Relaxed structures from a DFT study of B2 adsorbed on Rh(111)

They can include metastable forms and reference structures, such as a clean host or a free molecule. Learned potentials proposed many of the starting structures, and made any amorphous part.

A slab (B2Rh64), relaxed in rev-vdW-DF2 with the first 32 atoms held:
66
Lattice="10.7803 0 0 -5.3901 9.336 0 0 0 20" pbc="T T F"
Rh 0 1.556 6
Rh 2.695 1.556 6
Rh 5.39 1.556 6
Rh 8.085 1.556 6
Rh -1.347 3.89 6
Rh 1.347 3.89 6
Rh 4.043 3.89 6
Rh 6.738 3.89 6
Rh -2.695 6.224 6
Rh 0 6.224 6
Rh 2.695 6.224 6
Rh 5.39 6.224 6
Rh -4.043 8.558 6
Rh -1.348 8.558 6
Rh 1.348 8.558 6
Rh 4.043 8.558 6
Rh 1.347 0.778 8.2
Rh 4.043 0.778 8.2
Rh 6.738 0.778 8.2
Rh 9.433 0.778 8.2
Rh 0 3.112 8.2
Rh 2.695 3.112 8.2
Rh 5.39 3.112 8.2
Rh 8.085 3.112 8.2
Rh -1.347 5.446 8.2
Rh 1.347 5.446 8.2
Rh 4.043 5.446 8.2
Rh 6.738 5.446 8.2
Rh -2.695 7.78 8.2
Rh 0 7.78 8.2
Rh 2.695 7.78 8.2
Rh 5.39 7.78 8.2
Rh 2.696 0.005 10.365
Rh 5.4 0.005 10.378
Rh 8.07 0.003 10.374
Rh 10.771 0.006 10.365
Rh 1.343 2.342 10.362
Rh 4.045 2.339 10.365
Rh 6.732 2.339 10.359
Rh 9.42 2.338 10.368
Rh -0.01 4.673 10.363
Rh 2.695 4.67 10.364
Rh 5.387 4.662 10.368
Rh 8.08 4.66 10.372
Rh -1.353 7.009 10.367
Rh 1.342 6.998 10.352
Rh 4.035 7.006 10.368
Rh 6.732 7.003 10.363
Rh 0.015 1.568 12.535
Rh 2.666 1.566 12.534
Rh -1.327 3.912 12.531
Rh 1.336 3.907 12.527
Rh 3.999 3.919 12.53
Rh -2.696 6.235 12.534
Rh -0.006 6.243 12.526
Rh 2.683 6.241 12.531
Rh 5.379 6.237 12.537
Rh -1.389 8.546 12.541
Rh 4.072 8.539 12.542
Rh -4.047 8.564 12.526
Rh 8.189 1.547 12.625
Rh 5.276 1.562 12.626
Rh 6.726 3.983 12.618
Rh 1.346 8.519 12.649
B 6.738 2.418 13.807
B 6.722 0.719 13.86
